Relaxed crystal structures

Mn5SiB2 (I4/mcm), relaxed in r2SCAN:
{"group": "I4/mcm", "cell": {"a": 5.585, "c": 10.398}, "sites": [["Mn", "4c", 0, 0, 0], ["Mn", "16l", 0.1698, 0.6698, 0.1363], ["Si", "4a", 0, 0, 0.25], ["B", "8h", 0.3816, 0.8816, 0]]}

Mn5Si3B (P63/mcm), relaxed in r2SCAN:
{"group": "P6_3/mcm", "cell": {"a": 7.01, "c": 4.822}, "sites": [["Mn", "4d", "1/3", "2/3", 0], ["Mn", "6g", 0.245, 0, 0.25], ["Si", "6g", 0.5953, 0, 0.25], ["B", "2b", 0, 0, 0]]}

Mn5Ge2SiB (Cmcm), relaxed in r2SCAN:
{"group": "Cmcm", "cell": {"a": 12.421, "b": 7.108, "c": 4.916}, "sites": [["Mn", "8e", 0.3376, 0, 0], ["Mn", "4c", 0, 0.2453, 0.25], ["Mn", "8g", 0.1171, 0.875, 0.25], ["Si", "4c", 0, 0.5934, 0.25], ["Ge", "8g", 0.2988, 0.6987, 0.25], ["B", "4a", 0, 0, 0]]}

WMn4SiB2 (I4/mcm), relaxed in r2SCAN:
{"group": "I4/mcm", "cell": {"a": 5.8, "c": 10.713}, "sites": [["W", "4c", 0, 0, 0], ["Mn", "16l", 0.1657, 0.6657, 0.1412], ["Si", "4a", 0, 0, 0.25], ["B", "8h", 0.3885, 0.8885, 0]]}

Mn4CoSiB2 (I4/mcm), relaxed in r2SCAN:
{"group": "I4/mcm", "cell": {"a": 5.584, "c": 10.584}, "sites": [["Co", "4c", 0, 0, 0], ["Mn", "16l", 0.1716, 0.6716, 0.1366], ["Si", "4a", 0, 0, 0.25], ["B", "8h", 0.3831, 0.8831, 0]]}

Mn4NiSiB2 (I4/mcm), relaxed in r2SCAN:
{"group": "I4/mcm", "cell": {"a": 5.6, "c": 10.506}, "sites": [["Ni", "4c", 0, 0, 0], ["Mn", "16l", 0.1699, 0.6699, 0.138], ["Si", "4a", 0, 0, 0.25], ["B", "8h", 0.3844, 0.8844, 0]]}

Mn4FeSiB2 (I4/mcm), relaxed in r2SCAN:
{"group": "I4/mcm", "cell": {"a": 5.578, "c": 10.42}, "sites": [["Fe", "4c", 0, 0, 0], ["Mn", "16l", 0.1712, 0.6712, 0.1359], ["Si", "4a", 0, 0, 0.25], ["B", "8h", 0.3821, 0.8821, 0]]}

Mn4RhSiB2 (I4/mcm), relaxed in r2SCAN:
{"group": "I4/mcm", "cell": {"a": 5.743, "c": 10.866}, "sites": [["Rh", "4c", 0, 0, 0], ["Mn", "16l", 0.1693, 0.6693, 0.1404], ["Si", "4a", 0, 0, 0.25], ["B", "8h", 0.3865, 0.8865, 0]]}

Mn4CoSiB2 (C2/m), relaxed in r2SCAN:
{"group": "C2/m", "cell": {"a": 7.929, "b": 7.858, "c": 6.481, "beta": 127.01}, "sites": [["Mn", "4e", 0.25, 0.25, 0], ["Mn", "4i", 0.1976, 0, 0.7202], ["Mn", "8j", 0.1369, 0.1693, 0.2744], ["Co", "4i", 0.4646, 0, 0.2715], ["Si", "4h", 0, 0.254, 0.5], ["B", "4g", 0, 0.3807, 0], ["B", "4i", 0.1163, 0, 0.9962]]}

Mn4CoSiB2 (Amm2), relaxed in r2SCAN:
{"group": "Amm2", "cell": {"a": 2.954, "b": 3.024, "c": 18.491}, "sites": [["Mn", "2a", 0, 0, 0], ["Mn", "2b", 0.5, 0, 0.1243], ["Mn", "2b", 0.5, 0, 0.2739], ["Mn", "2b", 0.5, 0, 0.4157], ["Co", "2a", 0, 0, 0.7035], ["Si", "2a", 0, 0, 0.8502], ["B", "2b", 0.5, 0, 0.5331], ["B", "2a", 0, 0, 0.5867]]}
